Relaxed structures: amorphous SiO2/HfO2 with an oxide layer of 75% Y and 25% Sn

Each slab has the added oxide between SiO2 below and HfO2 above. Learned potentials melted, quenched and relaxed it. DFT then relaxed only its middle, for up to 12 steps.

A slab (Hf24O109Si24Sn2Y6), relaxed in r2SCAN:
165
Lattice="10.5 0 0 0 10.5 0 0 0 29" pbc="T T F"
O 7.79 6.24 5.134
O 10.41 6.859 5.124
O 4.939 6.402 5.186
O 6.233 4.165 5.359
O 9.533 4.225 5.465
O 2.525 7.428 5.509
O 0.733 9.463 5.496
O 2.498 0.951 5.674
Si 6.339 5.727 5.689
Si 9.263 5.832 5.717
O 10.414 1.648 5.781
O 7.831 2.153 5.756
Si 0.988 7.881 5.845
O 5.089 1.95 5.918
Si 1.001 0.464 6.122
Si 6.422 2.822 6.227
Si 9.294 2.764 6.19
Si 3.802 6.824 6.301
Si 3.625 1.691 6.586
O 2.949 3.075 7.073
O 3.467 5.588 7.334
O 6.349 5.993 7.296
O 9.305 6.053 7.341
O 4.55 7.909 7.266
O 0.857 7.606 7.447
O 0.977 0.293 7.728
O 1.061 4.887 7.684
O 3.947 0.714 7.819
O 9.174 3.035 7.814
O 6.599 3.22 7.814
O 7.126 8.416 7.771
Si 2.572 4.368 7.947
Si 5.906 7.375 8.001
Si 0.24 6.236 8.077
O 9.079 9.995 8.459
O 6.504 0.295 8.564
Si 7.905 3.385 8.791
Si 7.565 9.588 8.79
Si 0.028 10.461 8.987
Si 4.955 0.489 9.077
O 2.73 3.941 9.489
O 5.698 7.167 9.555
O 0.421 6.35 9.697
O 7.89 2.1 9.803
O 8.041 4.616 9.854
O 0.66 9.27 9.899
O 4.449 9.745 9.923
O 4.965 1.873 9.965
O 10.275 1.177 10.077
O 3.022 6.996 10.358
O 7.471 9.186 10.362
Si 1.608 6.458 10.848
Si 9.001 1.751 10.894
Sn 4.61 8.054 10.96
Si 2.522 3.704 11.069
O 1.683 2.338 11.447
Si 5.189 2.477 11.443
Si 7.867 4.205 11.439
Si 0.5 8.971 11.471
O 6.471 3.441 11.627
O 1.719 5.007 11.612
O 9.118 3.12 11.813
O 3.942 3.462 11.789
Si 8.016 9.61 11.794
O 1.082 7.558 11.936
O 8.413 0.678 11.961
O 9.467 8.911 12.016
O 5.594 6.811 12.155
O 1.082 10.235 12.293
O 5.306 1.209 12.451
Si 1.52 1.262 12.64
O 8.145 5.296 12.573
O 4.082 9.27 12.571
O 7.118 9.128 13.007
Sn 7.216 7 13.169
Si 4.384 0.149 13.299
O 2.932 1.07 13.471
O 0.489 1.705 13.786
O 8.872 7.448 14.235
Y 9.32 3.165 14.449
Y 9.682 9.991 14.51
O 6.95 3.01 14.558
O 4.853 0.167 14.843
O 6.338 6.279 14.897
O 8.784 1.274 15.077
Y 2.146 1.476 15.615
Hf 6.245 4.436 15.615
Y 6.728 1.057 15.659
O 0.944 10.166 15.705
O 0.755 3.308 15.871
O 7.998 9.424 16.026
O 4.404 3.853 16.126
O 8.344 4.685 16.139
Y 8.024 7.144 16.125
O 3.003 0.14 17.54
O 6.724 2.6 17.497
O 6.223 0.084 17.731
O 2.672 2.66 17.721
O 6.165 5.117 17.723
O 9.491 7.886 17.68
O 3.02 8.027 17.743
Y 1.082 9.305 17.688
Hf 0.895 3.79 17.761
O 6.3 7.979 17.753
O 9.665 2.665 17.908
O 9.724 10.472 17.902
Hf 8.155 4.073 18.144
Hf 4.171 4.163 18.072
Hf 4.552 9.407 18.133
Hf 8.011 9.481 18.093
O 2.373 5.24 18.189
O 10.08 5.217 18.309
Hf 2.76 1.36 19.313
Hf 6.302 1.538 19.282
Hf 6.217 6.662 19.291
Hf 2.852 6.859 19.305
Hf 9.837 1.325 19.378
Hf 9.621 6.838 19.365
O 1.131 0.222 19.495
O 4.491 5.64 19.51
O 7.934 5.635 19.48
O 4.534 0.313 19.602
O 7.957 0.385 19.603
O 4.56 2.884 19.635
O 1.035 2.808 19.745
O 0.995 7.74 19.676
O 7.891 2.909 19.831
O 7.989 8.148 19.799
O 4.545 8.159 19.79
O 2.757 1.703 21.447
O 6.255 1.702 21.447
O 9.756 1.702 21.448
O 2.754 6.952 21.448
O 6.256 6.953 21.45
O 9.756 6.953 21.45
O 2.76 4.228 21.64
O 6.256 4.227 21.643
O 9.757 4.226 21.646
O 2.757 9.478 21.643
O 6.259 9.477 21.642
O 9.756 9.476 21.647
Hf 1.008 3.114 21.931
Hf 4.507 3.113 21.932
Hf 8.005 3.114 21.931
Hf 1.007 8.363 21.934
Hf 4.507 8.365 21.932
Hf 8.006 8.363 21.936
Hf 2.758 0.45 23.03
Hf 6.257 0.448 23.03
Hf 9.757 0.449 23.032
Hf 2.758 5.698 23.03
Hf 6.256 5.698 23.032
Hf 9.758 5.698 23.032
O 1.008 1.74 23.401
O 4.507 1.742 23.403
O 8.003 1.74 23.402
O 1.007 6.988 23.405
O 4.503 6.992 23.402
O 8.006 6.991 23.407
O 1.01 4.548 23.456
O 4.508 4.551 23.459
O 8.005 4.552 23.456
O 1.008 9.801 23.457
O 4.508 9.801 23.456
O 8.006 9.801 23.461

A slab (Hf24O109Si24Sn2Y6), relaxed in r2SCAN:
165
Lattice="10.5 0 0 0 10.5 0 0 0 29" pbc="T T F"
O 7.074 5.351 5.134
O 8.519 3.264 5.205
O 4.987 6.878 5.294
O 9.658 9.838 5.326
O 0.181 1.954 5.474
O 0.359 4.674 5.486
O 10.15 7.222 5.497
O 5.812 2.971 5.572
O 3.707 4.437 5.609
O 2.232 6.563 5.564
O 7.643 7.976 5.575
Si 7.146 3.866 5.803
Si 6.57 6.749 5.785
Si 9.993 3.36 5.897
Si 3.713 6.039 5.957
Si 9.18 8.419 6.002
Si 0.029 0.477 6.125
Si 0.732 6.16 6.066
O 3.584 1.677 6.217
Si 4.358 3.107 6.306
O 1.559 10.446 6.334
Si 2.772 0.63 7.176
O 7.267 3.893 7.427
O 6.54 6.491 7.373
O 9.819 3.483 7.508
O 9.779 0.637 7.57
O 3.912 6.239 7.561
O 9.44 8.628 7.621
O 0.684 6.24 7.696
O 3.672 9.899 7.777
O 4.418 3.445 7.877
O 6.342 0.004 8.195
O 2.139 1.494 8.404
Si 8.556 4.02 8.382
Si 5.299 6.483 8.385
Si 9.726 9.904 8.646
O 8.817 5.601 8.705
Si 5.024 9.592 8.658
O 5.185 8.019 8.871
Si 10.39 5.918 9.086
Si 4.455 3.959 9.415
O 5.44 5.297 9.455
O 0.619 10.017 9.459
O 8.445 10.003 9.614
O 8.553 3.114 9.71
Si 6.966 0.117 9.759
Si 1.497 0.878 9.804
O 0.284 4.507 9.87
O 3.055 4.514 10.102
O 4.937 2.722 10.246
O 0.131 7.068 10.194
O 5.422 10.02 10.255
O 0.391 1.932 10.394
Si 9.992 3.247 10.482
O 2.538 0.612 10.985
O 7.104 1.188 10.955
Y 4.668 1.187 11.631
Si 2.883 4.995 11.646
Si 0.703 7.172 11.747
O 3.915 6.215 11.875
O 9.491 3.376 12.045
O 1.402 5.669 12.026
O 1.571 8.453 12.038
O 8.226 9.043 12.106
Sn 7.812 2.227 12.525
O 6.205 7.254 12.47
O 2.935 3.76 12.709
O 6.007 2.795 12.845
O 9.93 7.142 12.81
Si 6.896 8.624 12.949
Si 4.831 6.673 13.129
O 5.861 9.826 13.153
Y 1.598 10.376 13.239
Si 9.256 8.542 13.326
O 3.66 0.943 13.56
Y 0.774 3.825 13.682
O 10.191 9.601 13.989
O 8.563 1.497 14.095
O 4.922 5.405 14.122
O 4.215 7.824 14.118
O 0.857 1.717 14.329
O 7.871 8.224 14.297
Y 4.527 3.163 14.371
Hf 4.495 9.928 14.71
O 2.52 9.62 15.156
O 5.534 1.294 15.294
O 1.795 4.887 15.33
O 9.999 3.701 15.423
Hf 9.832 1.541 15.725
Y 3.503 6.201 15.757
O 4.372 4.156 16.343
O 5.523 9.282 16.298
O 8.003 0.387 16.359
Si 6.74 1.419 16.365
O 7.383 2.928 16.417
Y 7.734 8.6 16.623
O 0.143 10.39 16.688
Hf 0.816 4.107 16.987
Sn 1.679 9.317 17.022
O 3.208 7.956 17.246
O 10.194 2.228 17.396
O 6.783 6.244 17.378
O 9.351 7.824 17.625
Hf 7.813 4.476 17.69
O 3.042 0.084 17.82
O 5.969 1.079 17.793
O 2.527 5.543 17.76
O 9.848 5.146 17.864
O 2.256 2.979 18.084
Hf 4.881 9.601 18.224
Hf 4.023 4.184 18.269
O 6.095 3.987 18.561
O 6.721 8.701 18.613
O 1.125 8.252 18.793
O 8.267 3.098 19.224
Hf 9.921 6.822 19.161
Hf 2.694 7.028 19.197
Hf 2.799 1.439 19.293
Hf 9.598 1.574 19.265
Hf 6.214 6.91 19.256
Hf 6.333 2.152 19.45
O 4.433 8.13 19.483
O 4.326 2.769 19.636
O 4.444 5.691 19.659
O 8.031 5.975 19.723
O 4.607 0.381 19.829
O 7.979 0.596 19.753
O 0.94 0.785 19.78
O 1.073 5.84 19.855
O 2.752 1.729 21.428
O 6.257 1.726 21.428
O 9.754 1.729 21.431
O 2.751 6.98 21.43
O 6.256 6.976 21.425
O 9.757 6.977 21.425
O 6.255 4.448 21.618
O 9.756 4.449 21.627
O 2.755 4.45 21.625
O 2.754 9.701 21.627
O 6.256 9.698 21.621
O 9.754 9.7 21.622
Hf 1.003 0.316 21.914
Hf 4.505 0.313 21.91
Hf 8.005 0.315 21.912
Hf 1.005 5.565 21.913
Hf 4.505 5.564 21.909
Hf 8.006 5.563 21.908
Hf 2.755 2.977 23.014
Hf 6.255 2.978 23.011
Hf 9.754 2.978 23.017
Hf 2.754 8.228 23.015
Hf 6.255 8.226 23.011
Hf 9.754 8.227 23.011
O 1.004 1.683 23.389
O 4.504 1.681 23.383
O 8.005 1.683 23.387
O 1.005 4.126 23.441
O 4.506 4.123 23.436
O 8.001 4.125 23.438
O 1.002 6.932 23.388
O 4.507 6.93 23.384
O 8.006 6.932 23.381
O 1.002 9.375 23.439
O 4.506 9.372 23.438
O 8.004 9.374 23.438

A slab (Hf24O109Si24Sn2Y6), relaxed in r2SCAN:
165
Lattice="10.5 0 0 0 10.5 0 0 0 29" pbc="T T F"
O 1.726 0.815 5.13
O 8.563 4.352 5.184
O 4.494 1.259 5.329
O 8.873 7.211 5.263
O 9.904 9.843 5.252
O 7.326 1.817 5.454
O 9.898 2.016 5.489
O 2.766 3.223 5.511
O 5.592 3.574 5.736
Si 0.227 0.651 5.793
Si 2.967 1.622 5.822
Si 8.208 5.837 5.84
O 6.58 5.995 5.793
Si 8.563 2.838 5.87
Si 5.797 2.002 5.997
O 1.761 5.754 6.016
Si 9.53 8.482 6.079
Si 2.728 4.519 6.465
Si 5.654 4.928 6.601
O 0.451 7.987 6.633
O 4.114 5.325 6.726
Si 1.43 6.865 7.167
O 8.553 8.902 7.292
O 0.432 0.506 7.408
O 2.876 1.287 7.417
O 8.64 5.703 7.411
O 8.455 3.114 7.483
O 5.712 1.647 7.568
O 2.737 7.598 7.798
O 2.188 3.916 7.88
O 6.353 4.644 8.047
Si 7.969 4.474 8.258
Si 1.719 0.686 8.392
O 0.811 6.047 8.419
O 6.681 10.021 8.71
Si 8.082 9.222 8.79
Si 5.938 0.948 8.973
O 1.993 9.714 8.989
Si 1.371 4.675 9.074
Si 2.848 8.381 9.225
O 8.001 7.791 9.557
O 9.177 10.095 9.631
O 4.491 0.743 9.681
O 1.572 1.559 9.744
O 0.065 4.011 9.698
O 8.086 4.334 9.837
O 4.283 8.793 9.896
O 6.798 1.75 10.094
O 2.371 4.911 10.327
O 2.188 7.525 10.455
Si 9.404 4.42 10.786
Si 4.378 10.122 10.876
Si 8.312 7.307 11.081
O 9.282 6.007 11.245
Si 2.812 6.195 11.175
O 4.419 6.169 11.217
Si 9.366 10.056 11.245
Si 1.668 1.002 11.261
O 0.366 0.073 11.611
O 2.91 10.425 11.604
Si 6.836 1.287 11.658
O 6.845 7.186 11.725
O 5.628 0.102 11.85
O 9.226 8.509 11.763
O 8.192 0.42 11.913
O 9.556 3.412 11.993
O 1.837 2.223 12.272
Si 5.327 7.012 12.296
O 4.532 8.417 12.6
O 6.689 2.442 12.734
O 2.202 6.274 12.678
Sn 0.39 2.848 13.452
Y 1.992 8.842 13.452
O 5.425 6.134 13.635
O 9.432 1.661 14.028
O 0.368 4.709 13.979
Si 1.504 5.816 14.143
Y 5.592 9.575 14.335
O 0.176 9.696 14.33
O 7.527 8.363 14.351
Y 4.812 4.153 14.48
O 0.807 7.234 14.502
Hf 7.553 2.3 14.697
O 6.177 1.004 14.963
O 6.926 4.103 14.996
Hf 9.389 8.105 14.981
O 2.697 5.308 15.079
O 3.103 9.363 15.091
O 1.404 1.88 15.224
Y 6.622 6.58 15.525
Hf 10.325 0.622 15.732
O 8.814 6.504 15.989
O 5.287 8.292 16.019
O 3.899 3.099 16.062
O 4.963 5.448 16.267
O 8.74 1.752 16.411
O 9.245 9.382 16.478
Hf 2.754 1.823 16.974
Sn 3.603 8.678 16.985
Hf 3.334 5.107 17.224
O 0.971 0.61 17.42
O 3.636 0.099 17.56
O 2.395 7.03 17.558
O 2.066 3.535 17.793
O 6.967 7.176 17.831
O 6.92 0.085 17.905
O 7.303 3.566 18.026
Y 8.488 5.525 18.052
Hf 8.123 8.939 18.257
Hf 8.17 1.7 18.367
O 10.495 5.21 18.534
O 4.508 2.31 18.76
O 9.578 7.579 18.788
O 4.472 8.472 18.837
O 4.603 5.325 18.875
O 9.893 2.382 19.147
O 9.218 10.423 19.09
Y 5.225 0.224 19.264
Hf 0.926 7.028 19.253
Hf 0.629 0.268 19.414
Hf 0.894 3.645 19.443
Hf 5.795 3.639 19.391
Hf 5.737 7.049 19.452
O 1.53 8.959 19.752
O 1.851 1.81 19.936
O 7.061 5.433 19.929
O 6.967 8.734 19.939
O 6.898 1.889 19.964
O 1.945 5.407 19.989
O 0.562 0.131 21.56
O 5.811 0.133 21.566
O 0.565 3.632 21.559
O 5.814 3.632 21.565
O 0.562 7.133 21.561
O 5.812 7.134 21.566
O 3.09 0.133 21.76
O 8.339 0.133 21.763
O 3.093 3.633 21.759
O 8.341 3.633 21.762
O 3.091 7.132 21.759
O 8.339 7.136 21.763
Hf 1.979 1.883 22.043
Hf 1.98 5.381 22.044
Hf 7.23 5.383 22.049
Hf 1.978 8.882 22.044
Hf 7.228 1.884 22.051
Hf 7.226 8.884 22.052
Hf 9.815 0.132 23.147
Hf 4.565 3.631 23.149
Hf 9.817 3.632 23.147
Hf 4.563 7.131 23.15
Hf 9.816 7.133 23.147
Hf 4.562 0.132 23.15
O 0.61 1.883 23.515
O 5.859 1.882 23.522
O 0.611 5.38 23.515
O 5.86 5.382 23.52
O 0.61 8.883 23.518
O 5.858 8.882 23.525
O 3.418 1.883 23.573
O 8.67 1.884 23.576
O 3.419 5.382 23.573
O 8.671 5.385 23.575
O 3.417 8.882 23.572
O 8.671 8.885 23.576

A slab (Hf24O109Si24Sn2Y6), relaxed in r2SCAN:
165
Lattice="10.5 0 0 0 10.5 0 0 0 29" pbc="T T F"
O 9.453 1.031 5.165
O 2.692 1.472 5.178
O 0.976 9.902 5.157
O 3.265 4.152 5.4
O 4.354 6.725 5.423
O 9.105 8.671 5.364
O 3.424 9.337 5.351
O 8.498 3.562 5.547
Si 9.963 10.041 5.677
O 0.69 3.065 5.796
O 5.934 4.643 5.835
Si 2.359 10.477 5.772
Si 2.338 2.895 5.928
O 8.193 6.123 5.891
Si 9.647 2.476 5.96
Si 4.397 5.188 6.038
Si 4.208 8.184 6.17
Si 7.524 4.675 6.275
O 5.645 8.907 6.449
Si 8.807 7.499 6.497
O 9.979 10.101 7.299
O 2.252 0.192 7.405
O 10.143 7.243 7.36
O 9.347 2.107 7.523
O 2.799 2.696 7.484
O 3.351 7.867 7.524
O 3.961 5.355 7.607
O 7.769 8.031 7.604
Si 6.704 9.219 7.634
O 7.481 0.161 7.651
O 7.533 4.379 7.862
Si 9.003 0.622 8.081
Si 2.952 1.328 8.349
Si 3.072 6.487 8.359
O 1.5 6.109 8.492
O 4.458 0.77 8.613
Si 0.381 7.309 8.797
O 5.871 9.113 9.03
O 1.416 8.44 9.436
Si 7.712 4.216 9.47
O 9.136 0.38 9.632
O 2.147 1.571 9.695
Si 5.012 10.255 9.773
O 3.545 6.901 9.861
O 9.687 7.38 9.92
O 7.379 2.77 10.021
O 9.262 4.566 10.056
O 6.779 5.396 10.162
Si 2.737 8.214 10.356
O 3.658 9.562 10.475
O 10.386 2.327 10.904
O 5.784 0.413 10.991
Si 1.303 1.581 11.043
Y 7.875 1.026 11.158
Si 9.927 3.824 11.322
Si 9.101 7.877 11.356
Si 6.779 6.013 11.648
O 8.024 9.077 11.606
O 1.167 0.156 11.702
O 2.4 7.997 11.928
O 0.79 4.478 11.954
O 8.286 6.605 12.015
O 5.777 7.211 12.021
O 2.313 2.415 12.116
O 10.308 8.231 12.355
O 8.794 3.436 12.456
O 6.569 4.859 12.77
Y 2.952 10.344 12.753
O 6.468 2.268 12.962
Si 1.919 3.781 12.955
Si 1.19 7.781 13.013
Hf 6.625 8.643 13.147
Si 7.387 3.582 13.267
O 4.972 9.735 13.395
O 3.275 4.571 13.5
O 1.061 6.383 13.702
O 1.708 8.987 14.028
O 7.462 10.409 14.01
Sn 5.648 0.966 14.188
O 1.149 3.329 14.329
O 3.592 1.276 14.572
O 7.737 3.564 14.837
Si 3.853 5.006 15.027
O 6.662 8.03 15.088
O 5.434 5.155 15.404
O 3.241 6.454 15.511
Y 0.918 5.429 15.559
Hf 2.095 2.199 15.834
O 0.927 0.419 16.009
O 3.091 3.948 16.015
Hf 1.696 9.108 16.029
O 6.059 0.815 16.102
Sn 7.414 4.85 16.248
O 0.407 7.587 16.167
Y 7.699 9.735 16.156
O 9.384 5.34 16.491
Y 4.972 7.346 16.64
O 3.598 9.276 16.608
O 0.565 2.853 17.08
Hf 4.714 0.273 17.53
O 2.937 1.541 17.649
O 6.615 6.143 17.551
O 6.074 9.182 17.729
O 1.144 5.588 17.838
O 7.856 3.772 17.907
O 8.29 0.447 18.026
O 1.056 9.12 18.033
Hf 10.399 7.294 18.12
O 8.758 8.424 18.066
Y 0.068 0.838 18.19
Hf 10.086 4.067 18.355
O 5.332 1.931 18.598
O 3.468 7.277 18.777
O 9.24 5.844 19.15
Hf 7.43 2.096 19.271
O 9.442 2.407 19.299
Hf 7.358 9.125 19.317
O 3.692 4.027 19.388
Hf 2.456 5.554 19.424
Hf 7.309 5.558 19.388
O 3.958 10.357 19.395
Hf 3.529 2.106 19.547
Hf 2.489 9.016 19.491
O 1.32 0.332 19.924
O 1.008 4.059 19.889
O 1.095 7.334 19.908
O 6.552 7.371 19.927
O 6.657 0.337 20.016
O 6.539 3.837 20.015
O 2.431 2.099 21.56
O 7.682 2.098 21.562
O 2.431 5.593 21.558
O 7.68 5.595 21.563
O 2.429 9.098 21.555
O 7.678 9.096 21.561
O 5.153 2.094 21.75
O 10.403 2.102 21.756
O 5.152 5.591 21.755
O 10.401 5.597 21.754
O 5.151 9.092 21.752
O 10.401 9.098 21.756
Hf 1.017 0.349 22.042
Hf 6.268 0.344 22.043
Hf 1.02 3.849 22.044
Hf 6.271 3.843 22.043
Hf 1.016 7.347 22.04
Hf 6.266 7.343 22.044
Hf 3.685 2.092 23.143
Hf 8.934 2.098 23.147
Hf 3.682 5.59 23.144
Hf 8.933 5.595 23.147
Hf 3.68 9.092 23.141
Hf 8.93 9.096 23.146
O 2.387 0.344 23.515
O 7.636 0.346 23.518
O 2.39 3.847 23.519
O 7.639 3.846 23.52
O 2.386 7.348 23.511
O 7.635 7.349 23.518
O 4.829 0.343 23.565
O 10.078 0.348 23.567
O 4.832 3.839 23.569
O 10.082 3.849 23.573
O 4.827 7.341 23.567
O 10.078 7.345 23.569

A slab (Hf24O109Si24Sn2Y6), relaxed in r2SCAN:
165
Lattice="10.5 0 0 0 10.5 0 0 0 29" pbc="T T F"
O 9.097 1.572 5.238
O 8.231 4.339 5.327
O 7.171 6.848 5.329
O 8.261 9.441 5.384
O 0.413 10.182 5.628
Si 9.341 0.075 5.889
Si 8.939 3.014 6.03
O 5.529 4.785 5.999
Si 7.1 5.345 6.009
Si 7.196 8.347 6.016
O 5.653 8.899 6.034
O 3.192 10.084 5.979
O 5.599 0.946 6.213
O 10.487 3.394 6.541
O 2.897 3.779 6.452
Si 4.717 10.113 6.599
Si 1.708 10.411 6.611
O 1.726 1.472 7.05
O 7.702 2.66 7.054
Si 1.526 3.075 7.115
Si 4.393 4.19 7.057
Si 6.295 1.896 7.351
O 9.164 0.213 7.507
O 7.702 8.119 7.546
O 7.541 5.536 7.568
O 5.116 2.912 7.753
O 1.435 9.415 7.868
O 4.487 10.1 8.208
O 4.138 5.215 8.29
O 6.744 0.899 8.542
Si 7.386 6.855 8.512
O 1.603 3.578 8.648
Si 8.28 0.438 8.828
O 5.848 6.997 9.011
Si 1.655 8.636 9.287
O 1.2 7.065 9.383
Si 4.962 5.777 9.548
O 8.458 6.716 9.653
O 3.239 8.556 9.688
O 8.161 9.561 9.678
Si 4.35 9.718 9.759
O 6.026 4.578 9.855
O 8.662 1.539 10.025
O 3.768 3.316 10.157
Si 2.149 3.483 10.204
O 3.713 0.507 10.47
O 0.84 9.403 10.48
O 5.67 9.274 10.634
Si 5.263 3.461 10.726
O 6.131 2.129 10.826
O 1.643 4.872 10.889
O 4.134 6.1 10.906
Si 1.153 6.427 10.909
Si 7.271 9.35 11.005
O 1.825 2.177 11.173
Si 7.635 1.71 11.302
Si 8.588 6.673 11.25
O 10.151 6.507 11.5
Si 2.896 1.048 11.762
O 7.837 8.048 11.78
O 7.835 5.399 11.852
O 1.921 7.506 11.893
O 7.384 0.197 11.95
Si 1.186 9.005 12.064
O 5.13 4.164 12.189
O 8.034 2.786 12.42
Si 4.438 5.7 12.502
O 2.229 10.228 12.489
O 3.966 1.523 12.886
O 5.454 6.843 13.022
Si 8.101 4.322 13.05
O 0.032 8.909 13.119
O 9.589 4.551 13.591
O 3.423 5.245 13.655
Y 5.267 10.098 13.862
O 6.861 4.581 14.099
Y 5.104 3.055 14.15
Sn 6.471 6.708 14.763
O 6.241 1.302 14.855
Y 9.86 8.463 15.126
O 6.167 8.66 15.085
O 8.62 10.162 15.204
O 8.395 6.552 15.271
O 3.481 2.964 15.453
O 3.941 10.177 15.491
Sn 9.633 4.749 15.561
O 8.495 3.132 15.698
Y 2.349 1.07 15.776
Y 2.591 4.847 15.794
Hf 8.016 1.299 15.943
O 0.531 6.21 15.942
O 0.743 3.308 16.005
O 5.084 6.125 16.055
O 0.787 9.942 16.056
Y 5.373 9.875 17.184
O 9.5 1.158 17.626
O 9.53 8.189 17.614
O 6.845 1.178 17.664
O 4.207 1.349 17.675
O 9.558 4.716 17.698
O 4.234 4.424 17.823
O 1.573 1.199 17.868
O 6.795 4.484 17.891
O 1.62 4.767 17.908
O 6.53 7.983 17.858
O 1.583 8.094 17.9
Hf 0.274 2.918 18.028
Hf 5.606 6.145 18.012
Hf 0.298 9.871 17.994
Hf 0.267 6.483 18.101
Hf 5.44 2.833 18.293
O 3.979 9.674 18.939
O 4.003 6.534 19.179
Hf 2.983 1.062 19.328
Hf 8.024 8.192 19.272
Hf 8.145 1.056 19.358
Hf 2.908 4.612 19.402
Hf 8.197 4.647 19.358
Hf 2.812 8.149 19.438
O 9.288 2.891 19.478
O 9.255 6.446 19.492
O 9.303 9.873 19.474
O 1.535 2.922 19.738
O 4.074 2.815 19.77
O 6.769 2.778 19.838
O 6.765 6.289 19.813
O 1.551 9.923 19.8
O 6.828 9.915 19.806
O 1.509 6.361 19.856
O 2.685 1.117 21.472
O 7.937 1.125 21.479
O 2.687 4.621 21.473
O 7.937 4.615 21.479
O 2.686 8.119 21.477
O 7.936 8.119 21.478
O 0.158 1.119 21.667
O 5.409 1.12 21.668
O 0.159 4.62 21.67
O 5.409 4.618 21.671
O 0.158 8.12 21.671
O 5.41 8.118 21.672
Hf 1.273 2.87 21.954
Hf 6.526 2.869 21.964
Hf 1.274 6.37 21.959
Hf 6.523 6.368 21.961
Hf 1.274 9.869 21.958
Hf 6.524 9.87 21.959
Hf 3.937 1.117 23.057
Hf 9.189 1.119 23.062
Hf 3.937 4.617 23.06
Hf 9.189 4.618 23.063
Hf 3.938 8.118 23.061
Hf 9.188 8.119 23.061
O 2.643 2.87 23.427
O 7.894 2.872 23.441
O 2.643 6.369 23.434
O 7.894 6.37 23.434
O 2.643 9.873 23.432
O 7.894 9.873 23.432
O 5.084 2.867 23.486
O 10.337 2.868 23.483
O 5.085 6.367 23.486
O 10.335 6.369 23.485
O 5.084 9.868 23.483
O 10.335 9.869 23.485

A slab (Hf24O109Si24Sn2Y6), relaxed in r2SCAN:
165
Lattice="10.5 0 0 0 10.5 0 0 0 29" pbc="T T F"
O 8.393 4.509 5.042
O 8.244 7.063 5.031
O 7.973 9.884 5.116
O 0.347 5.81 5.253
O 7.394 2.097 5.384
O 5.726 4.216 5.516
O 3.001 4.612 5.545
Si 9.213 5.822 5.568
O 9.852 1.128 5.72
Si 7.237 3.66 5.82
Si 8.248 0.815 5.892
Si 8.273 8.459 5.873
O 0.649 3.451 5.963
Si 1.443 4.853 6.056
O 4.195 2.248 6.153
Si 4.308 3.884 6.24
O 9.821 8.393 6.309
Si 0.405 1.994 6.6
O 1.873 1.411 6.851
O 1.326 9.439 7.12
Si 3.43 1.327 7.24
O 9.158 5.789 7.195
O 7.431 8.527 7.288
O 3.8 10.243 7.345
O 7.784 0.582 7.446
O 7.485 3.846 7.433
O 1.698 5.361 7.587
Si 0.031 8.687 7.712
O 4.382 4.26 7.844
O 3.086 7.684 7.907
O 10.147 2.132 7.995
Si 2.68 9.255 7.967
Si 8.338 4.94 8.291
Si 7.905 9.722 8.327
Si 1.965 6.646 8.526
O 0.535 7.417 8.583
O 3.798 1.893 8.712
O 9.495 9.501 8.656
Si 4.396 3.315 9.214
O 9.186 4.069 9.355
O 7.728 6.072 9.354
O 6.775 9.906 9.382
Si 9.901 2.56 9.551
O 2.507 9.468 9.607
O 8.295 1.877 9.801
O 5.861 3.043 9.864
O 0.875 3.451 9.885
O 2.152 6.208 10.028
O 3.439 3.873 10.419
O 10.428 1.444 10.737
Si 7.027 2.295 10.757
Si 8.292 6.679 10.771
O 9.908 6.402 10.928
Si 1.93 3.771 11.054
Y 5.853 9.542 11.131
Si 1.005 6.448 11.197
O 7.83 8.173 11.185
Si 2.408 9.137 11.225
O 6.401 1.147 11.735
O 7.758 3.387 11.688
O 1.376 7.945 11.663
O 3.857 8.781 11.854
O 1.85 10.481 11.902
O 1.495 5.087 12.005
Si 0.875 1.254 12.058
O 1.87 2.558 12.146
O 7.557 5.951 12.076
Si 7.844 4.518 12.794
O 6.146 9.296 13.202
O 0.055 1.067 13.423
O 9.221 4.607 13.57
Y 8.007 8.116 13.56
O 6.62 4.192 13.845
O 10.099 7.764 13.956
Sn 3.541 4.278 14.227
Y 6.443 0.635 14.319
Y 4.579 8.221 14.253
O 8.271 10.089 14.634
O 8.092 2.182 14.844
O 6.544 7.28 14.911
O 2.218 7.996 14.887
O 4.252 6.05 15.124
Si 0.585 8.107 15.137
Hf 9.704 0.875 15.192
Si 7.117 3.439 15.213
O 1.95 4.862 15.296
Y 10.188 4.712 15.419
O 5.072 9.884 15.572
O 5.777 2.641 15.736
O 0.168 2.646 15.902
O 0.287 9.56 15.868
O 7.74 4.51 16.216
O 0.41 6.78 16.196
Hf 2.651 6.566 16.341
Y 6.078 6.236 16.802
O 4.181 7.688 17.315
O 9.494 0.892 17.38
Sn 5.32 9.641 17.552
O 6.698 0.66 17.676
O 4.174 0.991 17.691
O 4.762 4.389 17.69
O 1.591 0.907 17.755
Hf 5.529 2.485 17.816
O 10.098 4.575 17.828
O 1.749 8.052 17.802
O 6.711 8.228 17.755
Hf 0.422 2.55 17.903
O 2.205 5.51 18.035
Hf 0.514 9.703 18.02
O 9.638 8.117 18.278
Hf 0.354 6.48 18.444
O 7.336 5.83 18.552
O 7.202 2.813 18.884
Hf 8.213 0.965 19.021
O 2.037 2.945 19.131
Hf 8.489 4.364 19.235
Hf 2.986 1.033 19.289
Hf 3.481 4.522 19.281
Hf 7.874 7.707 19.328
Hf 3.102 7.979 19.411
O 9.719 2.58 19.542
O 4.471 9.612 19.476
O 1.949 9.786 19.639
O 9.982 10.432 19.594
O 4.509 2.667 19.702
O 4.264 6.332 19.816
O 9.459 6.049 19.904
O 7.583 9.756 19.856
O 1.358 6.923 20.146
O 6.677 7.152 20.898
O 9.011 8.129 21.135
O 8.432 4.034 21.258
O 3.309 4.512 21.397
O 5.94 1.131 21.506
O 8.647 1.235 21.535
O 5.838 4.577 21.516
O 3.377 7.982 21.521
Hf 9.735 10.042 21.471
O 3.327 1.133 21.557
O 0.555 4.605 21.74
Hf 10.386 6.601 21.723
Hf 4.817 2.859 21.893
Hf 4.923 6.392 21.923
Hf 9.985 2.803 22
O 0.627 0.946 22.064
Hf 4.724 10.072 22.236
O 0.649 8.55 22.27
Hf 7.498 7.814 22.594
O 5.523 8.34 22.725
Hf 7.409 4.505 22.918
O 8.802 6.238 22.93
Hf 2.103 4.608 23.042
O 8.237 9.713 23.033
Hf 7.277 1.192 23.071
Hf 2.203 1.328 23.204
Hf 2.343 7.954 23.18
O 3.45 2.929 23.433
O 6.171 2.944 23.401
O 3.528 6.22 23.442
O 6.372 6.179 23.42
O 1.074 6.363 23.484
O 0.972 2.938 23.605
O 8.646 2.862 23.552
O 2.904 9.909 23.628
O 5.661 0.249 23.811
